Relaxed structures from a DFT study of PH3 adsorbed on Si0.5Ge0.5(100), with OH on each dimer's Si and H on its Ge, on alternate sides of the row

They can include metastable forms and reference structures, such as a clean host or a free molecule. Learned potentials proposed many of the starting structures, and made any amorphous part.

A slab (Ge28H27O4PSi28), relaxed in r2SCAN+rVV10 with the first 32 atoms held:
88
Lattice="11.0667 0 0 0 11.0667 0 0 0 28" pbc="T T F"
H 3.598 0.842 5.015
H 9.121 0.841 5.006
H 4.704 1.916 5.021
H 10.257 1.954 5.036
H 0.807 3.582 5.037
H 6.372 3.599 5.017
H 1.93 4.685 5.029
H 7.483 4.721 5.046
H 9.133 6.326 5.044
H 3.584 6.371 5
H 4.724 7.489 5.036
H 10.237 7.505 5.044
H 0.831 9.102 5.049
H 6.342 9.119 5.042
H 1.928 10.234 5.017
H 7.467 10.225 5.018
Ge 2.767 0 5.959
Ge 8.3 0 5.959
Si 0 2.767 5.959
Ge 5.533 2.767 5.959
Ge 2.767 5.533 5.959
Si 8.3 5.533 5.959
Si 0 8.3 5.959
Si 5.533 8.3 5.959
Si 1.383 1.383 7.343
Ge 6.917 1.383 7.343
Si 4.15 4.15 7.343
Ge 9.683 4.15 7.343
Si 1.383 6.917 7.343
Si 6.917 6.917 7.343
Ge 4.15 9.683 7.343
Ge 9.683 9.683 7.343
Si 2.724 2.808 8.675
Si 0.049 5.516 8.702
Ge 5.539 5.527 8.721
Ge 2.755 8.275 8.742
Si 8.256 8.306 8.688
Si 5.546 11.053 8.715
Ge 0 0.042 8.76
Ge 8.334 2.737 8.787
Ge 4.118 1.391 9.992
Ge 9.665 6.906 9.986
Si 1.366 4.131 10.131
Si 6.935 4.154 10.066
Si 1.397 9.697 10.058
Si 9.717 1.395 10.227
Ge 4.165 6.912 10.215
Ge 6.907 9.676 10.165
Ge 5.536 2.774 11.388
Si 8.289 5.536 11.355
Ge 11.049 8.328 11.374
Si 2.771 11.053 11.357
Ge 8.336 0 11.638
Si 0.038 2.764 11.571
Ge 2.729 5.49 11.612
Si 5.539 8.306 11.622
Si 1.455 1.29 12.813
Si 6.991 6.846 12.819
Si 4.083 9.757 12.828
Ge 9.636 4.226 12.853
Ge 1.291 6.981 12.927
Si 9.765 9.615 12.92
Ge 6.827 1.425 12.957
Ge 4.214 4.083 12.966
Si 4.999 0.409 14.132
Ge 3.267 2.158 14.142
Si 6.053 5.107 14.112
Si 10.534 6.028 14.134
Ge 8.801 7.772 14.111
Ge 2.259 8.884 14.115
Si 0.491 10.606 14.078
Ge 7.766 3.334 14.157
H 8.362 8.124 15.546
H 2.823 2.489 15.585
H 8.189 3.006 15.602
O 5.62 5.602 15.642
H 2.657 8.538 15.562
O 5.337 10.892 15.636
O 0.025 11.053 15.608
O 10.884 5.492 15.666
H 6.044 6.407 15.955
H 0.593 0.62 16.055
H 0.329 6.087 16.22
H 5.614 0.492 16.289
H 5.702 3.735 17.17
P 5.956 2.43 17.655
H 7.179 2.76 18.284
H 5.172 2.572 18.826

A slab (Ge28H27O4PSi28), relaxed in r2SCAN+rVV10 with the first 32 atoms held:
88
Lattice="11.0667 0 0 0 11.0667 0 0 0 28" pbc="T T F"
H 3.598 0.842 5.015
H 9.121 0.841 5.006
H 4.704 1.916 5.021
H 10.257 1.954 5.036
H 0.807 3.582 5.037
H 6.372 3.599 5.017
H 1.93 4.685 5.029
H 7.483 4.721 5.046
H 9.133 6.326 5.044
H 3.584 6.371 5
H 4.724 7.489 5.036
H 10.237 7.505 5.044
H 0.831 9.102 5.049
H 6.342 9.119 5.042
H 1.928 10.234 5.017
H 7.467 10.225 5.018
Ge 2.767 0 5.959
Ge 8.3 0 5.959
Si 0 2.767 5.959
Ge 5.533 2.767 5.959
Ge 2.767 5.533 5.959
Si 8.3 5.533 5.959
Si 0 8.3 5.959
Si 5.533 8.3 5.959
Si 1.383 1.383 7.343
Ge 6.917 1.383 7.343
Si 4.15 4.15 7.343
Ge 9.683 4.15 7.343
Si 1.383 6.917 7.343
Si 6.917 6.917 7.343
Ge 4.15 9.683 7.343
Ge 9.683 9.683 7.343
Si 2.724 2.808 8.675
Si 0.049 5.517 8.702
Ge 5.538 5.529 8.721
Ge 2.755 8.274 8.741
Si 8.256 8.306 8.688
Si 5.546 11.052 8.715
Ge 0.001 0.042 8.761
Ge 8.332 2.738 8.786
Ge 4.118 1.391 9.992
Ge 9.664 6.906 9.987
Si 1.367 4.132 10.13
Si 6.934 4.156 10.066
Si 1.399 9.696 10.058
Si 9.714 1.394 10.224
Ge 4.165 6.914 10.216
Ge 6.905 9.673 10.166
Ge 5.534 2.776 11.387
Si 8.288 5.537 11.356
Ge 11.049 8.328 11.374
Si 2.775 11.049 11.358
Si 0.035 2.765 11.565
Ge 2.73 5.493 11.612
Si 5.538 8.305 11.629
Ge 8.334 11.065 11.636
Si 1.45 1.288 12.801
Si 6.989 6.841 12.826
Si 4.085 9.758 12.84
Ge 9.636 4.223 12.85
Ge 1.29 6.981 12.927
Si 9.764 9.615 12.919
Ge 6.825 1.425 12.952
Ge 4.214 4.087 12.968
Si 4.993 0.426 14.135
Ge 3.252 2.163 14.13
Si 6.061 5.093 14.12
Si 10.533 6.026 14.133
Ge 8.8 7.771 14.112
Ge 2.254 8.885 14.118
Si 0.488 10.609 14.075
Ge 7.774 3.324 14.157
H 8.365 8.125 15.547
H 2.787 2.485 15.567
H 8.197 2.995 15.599
H 2.647 8.538 15.566
O 0.025 11.064 15.604
O 10.881 5.49 15.665
O 5.637 5.564 15.659
O 5.334 10.956 15.658
H 0.583 0.649 16.038
H 6.087 6.344 15.996
H 0.309 6.093 16.226
H 5.548 0.596 16.29
H 4.584 3.716 17.411
P 5.518 2.677 17.617
H 6.573 3.534 18.004
H 5.098 2.395 18.941
